Relaxed structures: amorphous SiO2/HfO2 with an oxide layer of 75% Tl and 25% Sn

Each slab has the added oxide between SiO2 below and HfO2 above. Learned potentials melted, quenched and relaxed it. DFT then relaxed only its middle, for up to 12 steps.

A slab (Hf24O103Si24Sn2Tl6), relaxed in r2SCAN:
159
Lattice="10.5 0 0 0 10.5 0 0 0 30" pbc="T T F"
O 7.376 3.233 5.454
O 6.539 0.26 5.862
Si 7.037 1.801 6.239
O 9.09 5.178 6.354
O 6.461 5.6 6.408
Si 7.638 4.477 6.495
O 8.537 1.467 6.766
O 10.352 9.984 6.823
O 4.227 7.091 6.867
O 6.605 8.215 6.926
O 0.634 2.072 7.047
O 5.668 2.308 6.979
O 10.481 7.232 7.082
Si 6.073 9.755 7.078
Si 5.798 6.813 7.237
O 4.453 9.65 7.215
O 2.06 8.692 7.349
Si 9.944 0.983 7.353
O 3.15 3.108 7.444
O 0.946 4.693 7.455
Si 10.15 5.696 7.479
Si 0.469 8.68 7.599
Si 3.575 8.362 7.685
Si 1.544 3.213 7.785
O 7.687 3.846 7.993
Si 4.573 2.698 8.104
O 6.627 10.364 8.494
O 5.784 6.479 8.844
O 9.738 0.863 8.954
O 5.279 3.87 9.019
O 9.519 5.755 8.972
O 4.537 1.378 9.06
O 0.088 8.867 9.181
O 3.736 7.984 9.274
O 1.504 2.949 9.372
Si 6.876 3.673 9.377
Si 5.978 0.838 9.626
O 6.978 2.112 9.851
Si 0.008 10.349 9.991
Si 4.863 7.058 10.05
Si 9.175 4.946 10.344
O 7.554 4.652 10.441
O 1.198 0.868 10.5
O 9.875 3.509 10.471
Si 0.79 2.625 10.817
O 5.628 8.113 10.966
O 5.859 0.18 11.082
O 4.477 5.903 11.146
O 9.921 9.922 11.418
O 1.857 3.633 11.617
O 9.445 5.922 11.586
Si 6.236 9.298 11.819
O 7.761 8.914 11.958
O 0.053 2.093 12.317
Tl 2.375 10.025 12.384
Tl 7.983 2.041 12.663
Si 9.162 9.27 12.693
Si 4.672 5.659 12.768
Si 1.916 4.434 12.991
Si 10.012 6.317 13.038
O 1.063 5.814 13.089
O 10.001 7.936 13.14
O 3.465 4.736 13.312
O 6.036 4.969 13.327
O 5.562 9.444 13.305
O 4.454 7.092 13.525
Si 0.487 2.088 13.884
O 8.973 10.246 13.926
O 1.396 3.452 14.181
Si 5.526 8.091 14.201
O 1.416 0.842 14.255
O 9.176 5.637 14.25
O 6.992 7.427 14.251
O 9.583 2.446 14.636
Sn 7.287 5.51 14.823
Tl 5.335 2.265 15.605
O 5.069 8.433 15.725
O 7.394 3.753 15.764
Tl 0.875 9.653 15.794
Tl 8.145 9.253 16.1
Sn 8.707 2.312 16.396
Tl 2.543 3.919 16.449
O 6.474 6.291 16.651
O 7.112 1.144 16.772
O 10.264 1.145 16.915
Si 5.139 7.257 16.857
O 3.719 6.51 16.969
O 5.483 7.847 18.342
O 8.664 2.534 18.455
O 5.035 2.446 18.583
O 1.792 2.378 18.653
O 1.573 5.095 18.703
O 8.709 5.169 18.713
O 1.533 7.593 18.695
O 8.734 7.651 18.66
O 1.741 10.382 18.735
O 5.123 10.448 18.744
O 8.643 10.476 18.846
Hf 6.862 1.144 18.891
Hf 10.497 1.124 18.919
O 5.154 5.304 18.914
Hf 3.235 6.337 18.962
Hf 7.009 6.367 18.985
Hf 3.43 1.183 19.168
Hf 10.377 6.461 19.166
Hf 1.654 3.71 20.239
Hf 5.165 3.768 20.208
Hf 8.661 3.75 20.181
Hf 1.662 8.995 20.213
Hf 5.222 9.024 20.194
Hf 8.658 9.023 20.232
O 6.924 2.599 20.326
O 3.51 7.865 20.252
O 10.384 2.595 20.361
O 6.895 7.812 20.422
O 3.433 2.581 20.593
O 10.393 7.84 20.598
O 10.465 10.338 20.642
O 3.319 5.094 20.657
O 6.983 5.106 20.659
O 10.415 5.11 20.701
O 3.423 10.346 20.715
O 6.875 10.36 20.653
O 8.666 3.954 22.347
O 1.664 9.2 22.35
O 5.172 9.201 22.348
O 1.669 3.949 22.353
O 5.163 3.95 22.352
O 8.662 9.202 22.35
O 1.665 1.225 22.55
O 5.169 1.225 22.543
O 8.666 1.23 22.534
O 1.669 6.475 22.545
O 5.166 6.477 22.541
O 8.666 6.477 22.543
Hf 3.416 0.112 22.833
Hf 6.918 0.11 22.832
Hf 10.414 0.112 22.834
Hf 3.417 5.36 22.837
Hf 6.915 5.362 22.832
Hf 10.416 5.363 22.833
Hf 1.666 2.698 23.937
Hf 5.168 2.695 23.934
Hf 8.666 2.696 23.929
Hf 1.666 7.946 23.933
Hf 5.168 7.946 23.932
Hf 8.665 7.947 23.934
O 3.416 3.988 24.311
O 6.915 3.987 24.303
O 10.415 3.99 24.304
O 3.416 9.239 24.302
O 6.915 9.238 24.308
O 10.411 9.239 24.305
O 3.418 1.547 24.36
O 6.921 1.545 24.357
O 10.411 1.548 24.36
O 3.418 6.798 24.361
O 6.915 6.796 24.36
O 10.416 6.798 24.359

A slab (Hf24O103Si24Sn2Tl6), relaxed in r2SCAN:
159
Lattice="10.5 0 0 0 10.5 0 0 0 29" pbc="T T F"
O 6.931 1.698 5.086
O 6.355 4.455 5.316
O 7.755 9.486 5.31
O 8.863 3.273 5.435
O 6.727 7.056 5.585
Si 7.271 3.165 5.73
O 9.401 7.14 5.673
Si 6.895 0.259 5.888
O 0.881 2.665 5.923
O 5.298 10.439 5.89
O 4.234 6.1 6
Si 8.002 7.991 5.972
Si 5.842 5.8 6.131
O 1.516 6.285 6.139
O 3.029 1.208 6.508
O 3.01 3.944 6.53
Si 10.006 3.238 6.572
Si 2.876 5.554 6.724
Si 10.464 6.344 6.679
Si 2.219 2.569 6.842
O 10.113 4.796 7.018
Si 4.367 0.51 7.093
O 7.133 3.147 7.343
O 7.339 0.576 7.446
O 8.03 8.326 7.556
O 6.109 5.636 7.718
O 9.803 2.257 7.891
O 5.075 1.674 7.996
O 10.271 7.116 8.103
O 4.183 9.731 8.055
Si 6.678 1.872 8.213
O 2.779 5.827 8.323
O 1.797 2.549 8.422
Si 8.895 7.682 8.761
O 4.863 7.562 8.886
Si 0.373 2.761 9.093
Si 6.052 6.502 9.101
Si 3.873 8.8 9.316
O 0.613 4.331 9.531
O 7.637 6.896 9.49
O 2.221 8.688 9.462
Si 1.93 5.337 9.68
O 6.959 1.858 9.804
O 9.8 8.481 9.885
Si 0.905 8.178 10.334
O 0.325 1.786 10.373
O 3.141 4.663 10.546
O 5.61 5.75 10.458
O 1.216 6.578 10.457
O 4.528 9.345 10.679
O 2.962 1.473 11.216
O 5.549 3.444 11.266
Si 4.605 4.746 11.268
Si 6.456 2.111 11.352
Si 1.429 1.894 11.563
O 0.822 8.948 11.753
O 3.354 7.506 12.013
O 5.413 1.121 12.117
O 7.819 2.135 12.241
Si 4.411 8.724 12.201
O 1.333 3.323 12.297
Tl 7.318 6.591 12.532
Si 3.834 1.047 12.557
O 1.096 0.812 12.757
O 4.369 5.151 12.809
O 5.796 8.361 12.905
Si 0.293 9.908 12.925
O 9.246 10.413 12.902
O 3.678 9.98 13.005
Sn 2.743 6.197 13.386
Si 8.649 1.381 13.485
O 0.794 6.705 13.674
O 3.289 1.89 13.854
O 9.827 2.346 14.05
Sn 1.376 2.798 14.215
O 0.637 9.268 14.379
O 7.575 0.937 14.608
O 2.296 4.635 14.657
Tl 6.009 2.837 14.808
O 2.815 7.677 14.819
Si 1.158 7.77 14.87
Tl 7.496 9.193 14.989
Tl 3.639 10.001 15.669
Tl 5.91 5.762 15.84
Tl 9.357 4.854 15.862
O 1.194 2.835 16.177
O 0.622 7.453 16.34
O 4.246 3.418 16.623
O 7.424 3.658 16.75
Hf 2.711 4.566 16.701
O 3.532 6.245 17.231
O 9.406 1.267 18.017
O 9.147 6.507 18.032
O 5.934 9.032 18.034
O 2.485 0.992 18.089
O 6.125 6.492 18.094
O 9.309 9.056 18.099
O 5.973 1.484 18.176
Hf 0.76 2.277 18.188
Hf 7.837 2.606 18.327
O 2.42 8.607 18.266
Hf 4.096 2.416 18.434
O 2.262 3.645 18.422
Hf 0.467 7.867 18.361
O 9.915 3.768 18.519
Hf 4.284 7.723 18.486
Hf 7.647 7.916 18.553
O 4.776 3.852 19.479
O 7.625 4.127 19.632
Hf 5.931 0.006 19.665
Hf 9.374 5.333 19.657
Hf 2.45 10.25 19.719
Hf 9.388 10.495 19.67
Hf 5.947 5.305 19.77
O 0.602 9.34 19.839
O 0.494 6.565 19.914
O 4.246 9.31 19.877
O 0.677 1.384 20.048
O 7.636 9.342 19.97
O 4.156 1.262 20.141
O 7.731 1.348 20.114
O 4.401 6.667 20.114
O 7.725 6.658 20.173
O 2.449 0.19 21.801
O 5.952 0.191 21.801
O 9.447 0.184 21.798
O 2.444 5.439 21.799
O 5.95 5.441 21.796
O 9.453 5.434 21.797
O 2.45 2.715 21.99
O 5.949 2.717 21.987
O 9.449 2.71 21.993
O 2.45 7.965 21.99
O 5.949 7.967 21.988
O 9.451 7.962 21.99
Hf 0.7 1.597 22.282
Hf 4.199 1.6 22.282
Hf 7.698 1.597 22.283
Hf 0.699 6.845 22.283
Hf 7.699 6.849 22.278
Hf 4.198 6.851 22.28
Hf 2.449 4.183 23.381
Hf 5.95 4.184 23.378
Hf 9.45 4.182 23.381
Hf 2.45 9.432 23.383
Hf 5.95 9.433 23.381
Hf 9.45 9.431 23.381
O 4.198 5.475 23.749
O 7.699 5.476 23.749
O 0.697 0.222 23.753
O 4.2 0.225 23.753
O 7.7 0.224 23.757
O 0.701 3.032 23.808
O 4.2 3.034 23.808
O 7.696 3.034 23.808
O 0.697 5.473 23.758
O 0.7 8.281 23.809
O 4.201 8.283 23.809
O 7.698 8.283 23.805

A slab (Hf24O103Si24Sn2Tl6), relaxed in r2SCAN:
159
Lattice="10.5 0 0 0 10.5 0 0 0 30" pbc="T T F"
O 0.493 5.216 5.497
O 2.573 7.153 5.685
O 10.473 7.84 5.94
O 10.097 2.412 6.101
Si 1.056 6.641 6.123
O 5.292 7.533 6.205
O 3.752 9.564 6.237
O 7.954 8.522 6.35
Si 0.107 3.94 6.489
Si 3.743 7.962 6.537
O 7.368 5.939 6.565
O 5.491 1.182 6.704
Si 6.806 7.455 6.821
O 10.063 10.273 6.827
Si 9.496 8.738 6.893
O 2.925 1.389 6.976
Si 4.159 0.345 7.129
O 8.011 1.134 7.237
Si 9.605 1.288 7.209
O 1.523 3.655 7.193
O 6.892 3.44 7.358
O 9.396 4.462 7.427
Si 6.64 1.864 7.635
Si 7.82 4.749 7.59
O 1.114 6.364 7.715
Si 2.595 2.684 7.867
O 3.295 7.754 8.102
O 3.906 3.559 8.186
O 6.683 7.696 8.432
O 9.544 8.254 8.454
O 10.08 1.79 8.703
O 5.128 5.672 8.654
O 4.412 10.347 8.666
Si 2.109 6.927 8.847
O 7.615 5.301 9.109
O 6.284 1.548 9.2
O 2.072 2.208 9.303
Si 4.027 4.717 9.307
Si 6.416 6.373 9.317
O 2.728 5.642 9.616
Si 5.298 0.452 9.866
Si 0.601 2.119 9.922
O 1.239 7.842 9.87
Si 10.094 8.004 9.953
O 0.377 3.522 10.738
O 4.401 3.941 10.654
O 9.527 6.655 10.676
O 6.228 9.935 10.717
O 4.216 1.06 10.901
O 6.125 6.665 10.888
O 9.642 9.239 10.871
O 0.725 0.951 11.022
O 8.275 0.469 12.196
Si 0.879 3.942 12.241
Si 4.047 4.03 12.222
Si 6.828 10.226 12.214
Si 9.373 6.388 12.288
O 2.455 4.439 12.378
Si 4.121 1.071 12.508
Si 6.274 6.24 12.47
Si 9.218 9.477 12.451
Si 1.011 0.971 12.61
O 7.869 5.85 12.637
O 10.449 5.197 12.722
O 5.189 5.021 12.782
O 7.576 8.867 12.826
O 2.604 0.543 12.92
O 5.46 0.25 13.025
O 4.241 2.612 12.987
O 9.79 7.826 12.992
O 0.782 2.527 13.106
O 0.062 10.27 13.198
Tl 1.916 8.219 13.352
O 5.788 7.272 13.581
Tl 7.065 2.973 14.808
Hf 6.644 8.484 15.008
O 7.431 10.282 15.042
Tl 3.719 6.078 15.326
O 4.697 8.694 15.547
O 8.027 7.192 15.753
O 5.082 4.157 15.891
O 4.14 1.199 16.528
O 9.718 9.561 16.716
Hf 8.025 0.152 16.911
O 7.582 2.025 16.995
Hf 4.03 3.107 17.07
Sn 9.31 7.709 17.138
Sn 4.453 9.849 17.127
O 2.444 4.338 17.213
O 6.599 9.199 17.226
O 2.681 9.251 17.767
Tl 6.743 5.365 18.005
Tl 1.283 1.461 18.053
O 0.375 6.966 18.125
Hf 1.427 5.056 18.746
O 4.926 3.333 18.798
O 10.26 3.93 18.777
O 8.275 7.484 18.808
O 5.434 7.249 19.039
O 5.149 10.26 18.997
O 8.053 10.471 19.093
Hf 1.563 8.513 19.209
O 0.363 10.14 19.185
Tl 7.17 2.417 19.326
O 2.559 6.651 19.447
Hf 6.674 8.818 19.439
O 2.918 1.511 20.099
O 2.291 4.051 20.138
O 8.118 5.174 20.511
Hf 4.008 3.306 20.622
Hf 9.534 3.733 20.588
Hf 4.187 7.028 20.574
O 2.9 8.877 20.624
Hf 9.468 10.275 20.569
Hf 4.049 0.065 20.678
Hf 9.089 6.915 20.718
O 10.06 1.711 21.007
O 0.101 8.453 20.997
O 8.033 8.675 20.986
O 4.911 5.185 21.072
O 0.11 5.393 21.071
O 5.396 8.732 21.133
O 5.302 1.684 21.169
O 4.098 3.457 22.77
O 9.35 3.451 22.76
O 4.098 6.953 22.771
O 9.347 6.95 22.761
O 9.349 10.45 22.764
O 4.098 10.453 22.768
O 1.379 3.448 22.964
O 6.628 3.449 22.955
O 6.625 6.947 22.962
O 1.378 6.951 22.966
O 1.378 10.449 22.967
O 6.628 10.449 22.954
Hf 0.265 1.699 23.249
Hf 5.513 1.698 23.245
Hf 0.266 5.199 23.246
Hf 0.265 8.698 23.249
Hf 5.513 8.699 23.248
Hf 5.511 5.197 23.253
Hf 8.101 3.446 24.345
Hf 8.102 6.946 24.347
Hf 8.099 10.447 24.346
Hf 2.851 3.449 24.356
Hf 2.851 6.949 24.357
Hf 2.852 10.449 24.355
O 4.148 1.702 24.722
O 9.396 1.702 24.72
O 4.148 5.2 24.732
O 9.397 5.196 24.717
O 4.15 8.702 24.726
O 9.397 8.695 24.72
O 1.706 1.699 24.781
O 6.955 1.697 24.769
O 1.705 5.2 24.776
O 6.956 5.195 24.775
O 1.707 8.7 24.78
O 6.956 8.7 24.77

A slab (Hf24O103Si24Sn2Tl6), relaxed in r2SCAN:
159
Lattice="10.5 0 0 0 10.5 0 0 0 29" pbc="T T F"
O 1.396 0.926 5.167
O 4.021 1.155 5.208
O 2.792 8.955 5.213
O 6.609 2.054 5.362
O 0.823 3.657 5.472
Si 2.76 0.124 5.627
O 9.337 1.757 5.614
O 4.731 3.863 5.737
O 4.261 6.503 5.664
Si 0.438 2.083 5.857
Si 5.057 2.26 5.895
Si 2.963 7.455 6.044
O 1.676 6.366 6.061
O 9.622 5.495 6.273
Si 7.914 2.068 6.367
Si 0.707 5.04 6.411
Si 5.08 5.308 6.462
O 6.716 5.609 6.475
Si 8.201 5.135 7.044
O 8.079 3.522 7.071
O 7.881 7.995 7.086
O 2.84 0.066 7.246
O 0.707 1.94 7.439
O 5.08 1.998 7.508
O 3.342 8.028 7.521
O 7.493 1.018 7.558
O 5.368 9.921 7.821
O 1.086 4.467 7.923
O 4.499 5.243 7.991
Si 3.788 9.513 8.014
Si 6.01 0.874 8.237
O 8.447 5.785 8.501
Si 7.675 7.354 8.498
Si 0.792 3.009 8.642
O 6.046 7.169 8.954
Si 5.122 5.899 9.371
O 9.947 2.999 9.486
O 2.042 2.6 9.591
O 3.397 9.598 9.606
O 8.287 8.382 9.654
O 5.956 0.828 9.846
O 7.395 2.884 10.019
O 4.692 2.993 10.129
O 8.837 0.649 10.2
Si 8.837 2.256 10.35
O 6.216 5.191 10.405
O 3.829 5.963 10.452
Si 8.703 9.574 10.63
Si 6.049 2.242 10.661
Si 3.223 2.572 10.651
O 10.182 9.259 11.19
Si 3.455 9.972 11.152
O 3.352 1.109 11.377
O 2.959 3.686 11.813
O 4.828 9.416 11.836
O 7.574 9.6 11.836
O 9.166 2.723 11.896
Si 3.571 5.205 11.886
Si 6.398 5.643 11.936
O 2.204 9.413 12.013
O 6.163 2.086 12.241
O 6.445 7.256 12.15
O 10.4 5.088 12.348
Si 6.238 8.852 12.4
Si 0.66 9.155 12.467
O 7.738 4.974 12.558
Si 9.133 4.13 12.722
O 5.006 5.16 12.697
O 2.467 5.913 12.837
O 0.569 7.584 12.907
Si 0.888 6.049 13.209
O 0.113 10.011 13.711
Tl 4.599 1.82 13.782
Tl 8.527 1.011 13.951
O 6.304 9.132 13.995
O 9.284 3.629 14.237
Tl 8.931 7.936 14.515
O 0.616 5.805 14.812
Tl 1.654 0.751 15.661
Sn 10.072 4.418 15.905
Tl 6.495 5.855 15.901
Tl 3.105 6.181 15.897
Sn 6.022 9.585 15.934
O 0.985 3.117 16.3
O 4.415 8.565 16.311
O 7.852 9.071 16.397
O 8.219 4.328 16.62
O 10.464 5.063 17.854
O 5.896 10.146 17.957
O 2.888 2.167 18.118
O 6.145 2.268 18.079
O 2.592 7.424 18.094
O 9.801 7.551 18.077
O 2.877 4.691 18.157
O 6.053 4.801 18.183
O 6.279 7.601 18.191
O 2.626 9.934 18.186
O 9.856 10.069 18.223
O 9.668 2.494 18.273
Hf 1.143 3.352 18.368
Hf 7.814 3.391 18.403
Hf 4.348 8.623 18.404
Hf 8.122 8.659 18.415
Hf 4.48 3.387 18.641
Hf 0.965 8.691 18.627
Hf 9.831 6.038 19.589
Hf 2.758 0.788 19.691
Hf 6.184 0.792 19.653
Hf 9.708 0.94 19.677
Hf 2.703 6.03 19.684
Hf 6.255 6.161 19.678
O 1.032 1.897 19.845
O 4.435 7.149 19.845
O 7.882 1.901 19.902
O 8.081 7.144 19.86
O 8.083 4.654 19.964
O 0.968 7.206 20.02
O 7.878 9.893 20.029
O 4.506 1.94 20.051
O 1.009 4.63 20.108
O 4.483 9.88 20.098
O 4.463 4.656 20.197
O 1.014 9.911 20.204
O 2.744 0.543 21.796
O 6.233 0.543 21.797
O 9.734 0.543 21.794
O 2.742 5.792 21.795
O 6.236 5.793 21.795
O 9.738 5.794 21.793
O 2.74 3.262 21.985
O 6.242 3.263 21.987
O 9.738 3.263 21.983
O 2.737 8.513 21.994
O 6.232 8.512 21.995
O 9.734 8.514 21.997
Hf 0.99 4.377 22.271
Hf 4.49 4.38 22.271
Hf 7.989 4.378 22.273
Hf 0.986 9.625 22.278
Hf 4.486 9.63 22.283
Hf 7.982 9.626 22.28
Hf 2.738 1.791 23.378
Hf 6.238 1.792 23.38
Hf 9.736 1.79 23.377
Hf 2.736 7.038 23.383
Hf 6.232 7.037 23.384
Hf 9.735 7.037 23.383
O 0.986 0.491 23.75
O 0.986 5.738 23.749
O 4.487 0.495 23.759
O 7.983 0.492 23.753
O 0.987 2.933 23.796
O 4.489 2.937 23.798
O 7.991 2.935 23.802
O 4.487 5.74 23.753
O 7.986 5.74 23.751
O 0.986 8.181 23.806
O 4.483 8.184 23.812
O 7.982 8.181 23.807

A slab (Hf24O103Si24Sn2Tl6), relaxed in r2SCAN:
159
Lattice="10.5 0 0 0 10.5 0 0 0 29" pbc="T T F"
O 1.267 0.123 5.223
O 0.49 7.967 5.328
O 6.557 0.323 5.418
O 2.345 2.781 5.395
O 3.813 0.568 5.535
O 9.202 10.196 5.464
O 9.549 5.747 5.716
O 5.148 8.707 5.824
Si 0.176 9.542 5.795
Si 2.338 1.19 5.853
O 1.743 5.409 5.88
O 7.135 4.186 6.041
O 4.388 4.452 6.108
Si 0.481 6.482 6.113
O 7.004 6.656 6.137
Si 5.132 10.328 6.08
Si 2.765 4.144 6.25
Si 7.849 10.387 6.348
Si 8.097 5.47 6.417
Si 6.256 7.944 6.755
Si 5.749 4.013 6.932
O 7.51 8.94 7.019
O 1.971 1.234 7.436
O 0.181 9.492 7.409
O 5.652 2.505 7.486
O 7.8 0.941 7.61
O 5.297 0.058 7.706
O 0.517 6.892 7.687
O 2.685 3.723 7.821
O 8.501 5.274 7.992
O 5.387 7.601 8.086
Si 6.307 1.23 8.257
O 5.978 4.854 8.322
Si 0.326 8.301 8.478
Si 2.272 2.344 8.566
Si 7.395 5.122 9.153
O 9.399 8.324 9.243
O 3.41 1.745 9.544
O 1.108 2.952 9.564
Si 5.048 7.979 9.643
O 1.482 8.099 9.55
O 6.393 1.189 9.858
O 3.804 8.992 9.917
O 7.649 3.846 10.114
O 7.752 6.405 10.111
O 6.345 8.749 10.225
O 2.005 5.486 10.514
Si 8.949 7.455 10.538
O 4.751 6.689 10.61
Si 1.494 3.953 10.839
Si 1.399 7.003 10.78
O 10.323 6.786 11.107
Si 3.254 1.578 11.159
O 2.451 0.179 11.467
Si 6.223 1.126 11.477
Si 3.222 9.168 11.454
Tl 9.975 1.114 11.602
O 2.524 2.955 11.669
Si 7.221 3.884 11.694
O 0.178 4.169 11.694
O 8.427 8.45 11.686
O 4.694 1.481 11.85
O 5.895 4.758 11.819
Si 6.807 8.732 11.785
O 2.171 7.941 11.86
O 7.106 2.318 12.113
Si 5.244 6.234 12.129
O 6.793 10.314 12.23
O 4.401 9.15 12.492
O 6.333 7.387 12.579
O 8.34 4.464 12.664
Si 9.876 4.102 13.121
O 4.159 5.996 13.284
O 10.125 2.545 13.562
O 10.129 5.278 14.208
O 6.529 5.287 14.779
Tl 4.1 9.56 14.846
Tl 0.743 7.502 14.868
Tl 2.139 2.299 15.103
Tl 9.095 1.335 15.245
Sn 4.653 5.698 15.244
Tl 6.102 2.498 15.357
Sn 8.378 5.496 15.44
O 3.866 3.927 15.73
O 8.969 7.306 15.832
O 3.815 7.386 15.8
O 8.67 3.627 15.95
O 5.023 5.623 17.427
O 4.977 2.025 17.601
O 10.222 2.009 17.638
O 2.485 2.064 17.611
O 7.717 5.59 17.566
O 10.238 9.162 17.644
O 10.186 5.539 17.664
O 2.517 5.604 17.742
O 2.498 9.169 17.682
O 4.979 9.186 17.666
O 7.709 1.965 17.775
O 7.749 9.149 17.768
Hf 3.75 3.859 17.914
Hf 3.75 7.412 17.926
Hf 9.052 7.425 17.94
Hf 9.052 3.769 18.008
Hf 3.806 0.338 18.114
Hf 9.034 0.299 18.17
Hf 6.384 5.613 19.117
Hf 1.132 2.089 19.191
Hf 6.343 2.1 19.219
Hf 1.099 5.585 19.178
Hf 1.13 9.081 19.193
Hf 6.36 9.08 19.205
O 5.234 3.89 19.31
O 5.229 7.307 19.344
O 0.003 7.356 19.39
O 5.227 0.361 19.539
O 0.017 3.79 19.45
O 10.499 0.337 19.554
O 2.527 3.785 19.605
O 7.746 3.864 19.612
O 7.754 7.3 19.6
O 2.506 7.389 19.622
O 7.738 0.322 19.724
O 2.519 0.372 19.664
O 1.361 2.089 21.322
O 6.607 2.095 21.328
O 1.352 5.593 21.326
O 6.604 5.589 21.313
O 1.354 9.084 21.328
O 6.607 9.085 21.321
O 3.885 2.087 21.521
O 9.133 2.092 21.516
O 3.878 5.589 21.514
O 9.131 5.592 21.525
O 3.882 9.087 21.516
O 9.133 9.093 21.529
Hf 2.769 0.338 21.807
Hf 8.02 0.342 21.811
Hf 2.768 3.838 21.805
Hf 8.017 3.842 21.806
Hf 2.764 7.339 21.81
Hf 8.019 7.341 21.806
Hf 0.104 2.091 22.905
Hf 5.353 2.089 22.91
Hf 0.102 5.59 22.913
Hf 5.355 5.588 22.898
Hf 0.105 9.09 22.915
Hf 5.353 9.086 22.903
O 1.398 0.34 23.278
O 4.207 0.337 23.334
O 6.646 0.338 23.279
O 9.458 0.347 23.339
O 1.397 3.842 23.278
O 4.206 3.84 23.331
O 6.647 3.845 23.278
O 9.456 3.839 23.335
O 1.396 7.341 23.288
O 4.206 7.338 23.33
O 6.646 7.335 23.274
O 9.455 7.341 23.34

A slab (Hf24O103Si24Sn2Tl6), relaxed in r2SCAN:
159
Lattice="10.5 0 0 0 10.5 0 0 0 29" pbc="T T F"
O 7.506 3.908 5.115
O 5.923 6.235 5.305
O 10.264 2.8 5.392
Si 8.931 3.667 5.901
O 4.933 3.802 5.948
Si 6.281 4.722 5.876
O 3.517 6.931 5.934
O 5.306 8.948 5.947
O 1.143 0.468 6.022
O 2.437 2.69 6.029
O 4.754 1.205 6.24
O 9.44 5.187 6.211
Si 5.055 7.336 6.17
Si 0.943 2.064 6.308
O 1.452 8.335 6.428
Si 3.985 2.627 6.577
O 1.377 5.684 6.753
Si 2.263 7.018 6.937
Si 4.836 10.209 6.905
Si 1.723 9.815 7.007
O 8.547 2.899 7.284
O 3.308 9.922 7.332
O 6.855 5.044 7.365
Si 10.419 5.594 7.432
O 5.298 7.05 7.757
O 0.447 2.175 7.877
O 3.798 2.827 8.182
O 10.167 6.987 8.209
O 5.816 10.239 8.211
Si 6.586 6.3 8.35
O 7.691 7.498 8.415
O 1.031 9.946 8.429
Si 9.658 3 8.462
O 2.628 7.058 8.517
O 10.247 4.505 8.614
O 8.474 0.3 8.916
Si 6.836 0.305 9.309
O 6.291 1.852 9.341
Si 9.093 7.448 9.293
Si 10.086 10.252 9.279
Si 4.755 2.417 9.46
O 6.321 5.831 9.868
O 9.601 8.848 9.877
O 9.117 2.866 9.989
Si 2.965 7.099 10.102
O 3.82 1.33 10.2
O 0.156 0.719 10.398
O 4.939 3.676 10.39
O 4.018 8.331 10.399
O 9.232 6.523 10.602
O 6.311 9.932 10.626
O 3.787 5.856 10.731
O 1.485 6.973 10.793
Si 5.232 5.159 10.871
O 0.162 4.64 11.447
Si 5.046 9.147 11.404
Si 9.47 3.52 11.46
Si 0.139 6.291 11.493
Si 3.534 1.129 11.764
Si 0.403 0.97 11.976
O 1.986 1.385 12.103
O 3.958 10.135 12.125
O 8.146 4.052 12.201
O 10.079 2.318 12.362
O 5.779 5.107 12.384
O 4.436 2.087 12.691
O 5.636 8.358 12.675
O 10.498 6.906 12.941
Tl 8.587 8.493 12.914
O 10.472 10.244 12.865
Si 6.96 4.396 13.265
Tl 2.208 3.777 13.461
Tl 1.698 8.742 13.498
O 6.439 3.025 13.977
O 6.102 0.388 14.054
Si 5.351 1.818 14.051
O 7.425 5.364 14.46
Sn 5.621 9.023 14.635
O 1.378 2.09 14.901
Tl 9.461 1.083 15.046
O 5.194 7.069 15.082
O 4.306 1.996 15.269
Tl 2.868 6.509 15.291
O 7.425 8.511 15.651
O 4.055 9.583 15.814
O 1.079 10.005 15.822
Sn 2.658 0.948 15.859
Hf 6.866 6.513 16.002
Tl 0.616 4.026 16.54
O 8.466 5.667 17.283
O 2.725 2.528 17.384
O 5.903 5.209 17.433
O 9.186 2.771 17.501
O 2.98 5.302 17.45
O 9.343 0.019 17.614
O 5.968 2.652 17.614
O 5.991 7.83 17.595
O 2.634 0.056 17.727
Hf 0.698 9.406 17.674
O 6.008 10.338 17.72
Hf 4.244 3.754 17.928
O 2.188 7.998 17.92
O 9.729 8.014 17.918
Hf 7.602 3.799 17.983
Hf 4.249 9.159 17.969
Hf 7.745 9.17 17.974
Hf 9.281 6.418 19.036
Hf 9.467 1.436 19.115
Hf 2.563 6.377 19.059
Hf 5.962 1.251 19.191
Hf 2.384 1.442 19.227
Hf 5.926 6.512 19.169
O 0.696 2.438 19.308
O 0.661 5.677 19.419
O 4.237 7.633 19.358
O 7.671 7.679 19.403
O 4.202 2.441 19.483
O 7.674 2.437 19.514
O 0.747 10.362 19.527
O 4.284 5.079 19.599
O 7.66 5.095 19.612
O 4.274 10.362 19.629
O 7.707 10.396 19.62
O 2.459 1.049 21.278
O 9.461 1.048 21.28
O 5.96 1.053 21.278
O 2.458 6.296 21.262
O 5.956 6.3 21.262
O 9.462 6.297 21.266
O 2.459 3.767 21.463
O 5.961 3.771 21.465
O 9.463 3.767 21.461
O 2.459 9.022 21.47
O 5.961 9.025 21.473
O 9.459 9.021 21.469
Hf 0.712 4.884 21.744
Hf 4.209 4.883 21.744
Hf 7.713 4.883 21.742
Hf 0.71 10.136 21.761
Hf 4.21 10.136 21.761
Hf 7.711 10.137 21.763
Hf 2.46 2.299 22.861
Hf 5.961 2.301 22.86
Hf 9.462 2.301 22.86
Hf 2.458 7.542 22.852
Hf 5.959 7.543 22.852
Hf 9.459 7.545 22.853
O 0.713 1.002 23.237
O 4.211 1.001 23.236
O 7.711 1.004 23.237
O 0.713 6.247 23.221
O 4.208 6.246 23.219
O 7.708 6.249 23.215
O 0.71 3.446 23.279
O 4.209 3.444 23.277
O 7.713 3.446 23.275
O 0.708 8.689 23.283
O 4.208 8.687 23.281
O 7.71 8.689 23.285
